Tetragonal FePd2Ag from first principles

FePd2Ag was derived from FePd2Cu (P4/mmm; itself a constructed crystal) by replacing Cu by Ag.

PBEsol: plane-wave DFT (VASP), gave the structure
MACE-MPA-0: machine-learned potential, relaxed for itself

Computing times, on virtual CPUs of a shared Intel Xeon server
Method | k-points | One run
PBEsol (VASP) | 15×15×6 | not given
v2-sregTM (VASP) | 15×15×6 | not given
r2SCAN (Quantum ESPRESSO) | 15×15×6 | 6.1 min on 16 CPUs
MACE-MPA-0 | n/a | under 1 s on 1 CPU
PBEsol+DMFT (w2dynamics) | 12×12×6 | not given
One run is the wall time to compute the 4-atom cell from scratch, at fixed geometry with those k-points, plus any analysis of its bands, orbitals and charges, which differs between methods. DMFT's k-points and times are for primitive cells, which can have fewer atoms, and one run covers its bands and all the iterations of its loop.

The anisotropy is the energy with the spins across an axis, as a mean over such directions, less that with them along it. Here that axis is the crystal's main axis of symmetry. It is the spin-orbit part alone, with no dipolar or shape energy, for a perfectly ordered crystal at 0 K, from the magnetic force theorem on a finer k-mesh than the one listed (in the first method, 23×23×9). In tests on 17 metals, PBEsol gave the measured sign for 16, but came within a factor of two for only 10. Bulk FePd2Ag (FePd2Ag) was computed with parallel spins. At its relaxed geometry under PBEsol, the lower of two antiparallel starts ends about 15 meV per magnetic atom higher, and no other order was tried.

The crystal is tetragonal (P4/mmm). Its primitive cell in JSON:
{"lattice_angstrom": [[2.7642, 0.0, 0.0], [0.0, 2.7642, 0.0], [0.0, 0.0, 7.5246]], "species": ["Fe", "Ag", "Pd", "Pd"], "fractional": [[0.0, 0.0, 0.0], [0.0, 0.0, 0.5], [0.5, 0.5, 0.2271], [0.5, 0.5, 0.7729]]}

At 0 K, MACE-MPA-0 finds no imaginary vibration in a supercell of 64 atoms.

Property | Method and value
Formation energy (eV/atom) | PBEsol gives −0.053, MACE-MPA-0 gives −0.070
Spin moment per atom (μB) | PBEsol gives 0.88
Volume per atom (Å³) | PBEsol gives 14.37, MACE-MPA-0 gives 15.33
Magnetocrystalline anisotropy (positive for an easy axis), in meV/atom | PBEsol gives −0.043

It has no band gap in PBEsol, and the states at the Fermi level are mainly Fe d and Pd d. Dynamical mean-field theory (PBEsol+DMFT in w2dynamics; U = 6.6 eV and J = 0.82 eV on Fe d; U = 5.1 eV and J = 0.7 eV on Pd d) describes the paramagnet at 600 K. Such results depend on U and J. The paramagnet is a metal whose carriers scatter strongly off the large moments of Fe, so no mass enhancement is given. It has unscreened d moments of up to 2.8 μB.